Relaxed point defects in Ba2Bi2O5 (P21/c)

Each is one defect in a periodic cell, named by the atoms that it adds and removes. Nearby atoms may have rearranged, and its site needn't be the most stable one. Unless it was free, the lattice is the bulk crystal's, which may come from another functional.

Bi in place of one O atom (Ba12Bi13O29, charge +4, atomic moments summing to 0.8 μB), loosely relaxed in r2SCAN:
54
Lattice="1.0892 7.5433 -6.0702 8.5047 0 -6.098 -6.3262 -7.5433 -6.0423" pbc="T T T"
Ba 5.208 2.634 -13.943
O 7.016 4.592 -13.887
Bi 3.365 -1.108 -13.821
O 0.338 -3.07 -13.641
Bi 1.589 -4.699 -13.535
O 4.827 0.287 -13.463
Ba -0.234 -0.65 -13.343
O 4.268 -2.343 -12.361
O -2.759 -1.936 -12.279
O 2.143 -0.039 -12.115
O -0.216 1.92 -11.893
O 0.07 -5.404 -11.841
O 4.238 3.325 -11.415
Bi 2.724 -2.933 -10.879
Ba -2.729 0.495 -10.828
Ba 4.552 0.678 -10.816
O 7.135 6.859 -10.815
Bi 2.765 4.573 -10.614
Bi 1.055 -6.675 -10.488
O 4.004 -4.523 -10.55
O -0.4 -0.712 -10.413
Bi 0.923 0.868 -10.447
Ba 6.573 4.351 -10.418
Ba -0.812 -3.241 -10.252
O 3.818 -1.603 -9.568
O -3.474 -1.856 -9.251
O 4.13 5.519 -9.333
O 1.953 3.357 -9.059
O -0.56 -5.829 -8.886
O 6.653 1.871 -8.926
O -0.696 1.894 -8.846
O 1.797 -3.389 -8.692
O -3.653 -6.964 -7.766
Ba -3.375 -4.436 -7.795
Bi 2.944 -1.906 -7.679
Bi 2.445 6.557 -7.73
Ba 6.276 -0.405 -7.477
Bi 0.103 3.286 -7.463
Ba 4.326 3.281 -7.467
O -1.038 -3.24 -7.448
Ba -1.339 -0.716 -7.429
Bi 1.8 0.801 -7.374
O 3.855 0.529 -7.255
Bi 0.298 -4.821 -7.244
O -6.204 -7.453 -6.173
O -1.049 2.078 -5.91
O 1.314 -0.21 -5.608
O 3.183 3.052 -4.765
Bi 1.829 4.64 -4.736
O -1.605 -0.591 -4.605
Ba -2.182 -3.17 -4.535
Ba 3.738 0.54 -4.383
Bi -0.249 0.959 -4.289
O 0.599 3.652 -3.177
